Relaxed point defects in ScHf (P-6m2)

Each is one defect in a periodic cell, named by the atoms that it adds and removes. Nearby atoms may have rearranged, and its site needn't be the most stable one. Unless it was free, the lattice is the bulk crystal's, which may come from another functional.

One Sc vacancy (Hf24Sc23, net moment 3 μB), relaxed in r2SCAN:
47
Lattice="0 0 10.1933 9.7253 5.6149 0 -9.7253 5.6149 0" pbc="T T T"
Sc -4.882 2.819 0
Sc -1.635 2.765 0
Sc 1.635 2.765 0
Sc 4.882 2.819 0
Sc -6.514 5.648 0
Sc -3.242 5.615 0
Sc 0 5.592 0
Sc 3.242 5.615 0
Sc 6.514 5.648 0
Sc -1.577 8.432 0
Sc 1.577 8.432 0
Hf -4.878 4.688 2.535
Hf -1.621 4.661 2.535
Hf 1.621 4.661 2.535
Hf 4.878 4.688 2.535
Hf -3.226 7.496 2.535
Hf 3.226 7.496 2.535
Hf 0 1.849 2.586
Hf -3.256 1.88 2.556
Hf 3.256 1.88 2.556
Hf -8.124 4.69 2.586
Hf 8.124 4.69 2.586
Hf 0 7.47 2.556
Sc 0 0 5.097
Sc -4.874 2.814 5.097
Sc -1.622 2.809 5.097
Sc 1.622 2.809 5.097
Sc 4.874 2.814 5.097
Sc -6.482 5.615 5.097
Sc -3.242 5.615 5.097
Sc 0 5.602 5.097
Sc 3.242 5.615 5.097
Sc 6.482 5.615 5.097
Sc -1.622 8.421 5.097
Sc 1.622 8.421 5.097
Hf 0 1.849 7.607
Hf -3.256 1.88 7.637
Hf 3.256 1.88 7.637
Hf -8.124 4.69 7.607
Hf 8.124 4.69 7.607
Hf 0 7.47 7.637
Hf -4.878 4.688 7.658
Hf -1.621 4.661 7.658
Hf 1.621 4.661 7.658
Hf 4.878 4.688 7.658
Hf -3.226 7.496 7.658
Hf 3.226 7.496 7.658

One Hf vacancy (Hf23Sc24, net moment 4.1 μB), relaxed in r2SCAN:
47
Lattice="0 0 10.1933 9.7253 5.6149 0 -9.7253 5.6149 0" pbc="T T T"
Sc 0 0.02 0.009
Sc -4.851 2.8 0.003
Sc -1.603 2.797 0.009
Sc 1.603 2.797 0.009
Sc 4.851 2.8 0.003
Sc -3.229 5.609 0.003
Sc 3.229 5.609 0.003
Sc -1.622 8.436 0.003
Sc 1.622 8.436 0.003
Hf -8.031 4.66 2.548
Hf -4.837 4.664 2.548
Hf 4.837 4.664 2.548
Hf 8.031 4.66 2.548
Hf -1.601 4.752 2.548
Hf 1.601 4.752 2.548
Hf -6.431 7.433 2.548
Hf 6.431 7.433 2.548
Hf -3.242 7.487 2.548
Hf 0 7.517 2.548
Hf 3.242 7.487 2.548
Sc 0 0.02 5.088
Sc -4.851 2.8 5.094
Sc -1.603 2.797 5.088
Sc 1.603 2.797 5.088
Sc 4.851 2.8 5.094
Sc -6.459 5.601 5.11
Sc -3.229 5.609 5.094
Sc 0 5.643 5.11
Sc 3.229 5.609 5.094
Sc 6.459 5.601 5.11
Sc -1.622 8.436 5.094
Sc 1.622 8.436 5.094
Hf -3.238 1.879 7.645
Hf 0 1.872 7.645
Hf 3.238 1.879 7.645
Hf -4.854 4.674 7.645
Hf -1.625 4.673 7.645
Hf 1.625 4.673 7.645
Hf 4.854 4.674 7.645
Hf -3.242 7.487 7.645
Hf 0 7.497 7.645
Hf 3.242 7.487 7.645
Hf -1.613 10.294 7.645
Hf 1.613 10.294 7.645
Sc -6.459 5.601 10.18
Sc 0 5.643 10.18
Sc 6.459 5.601 10.18
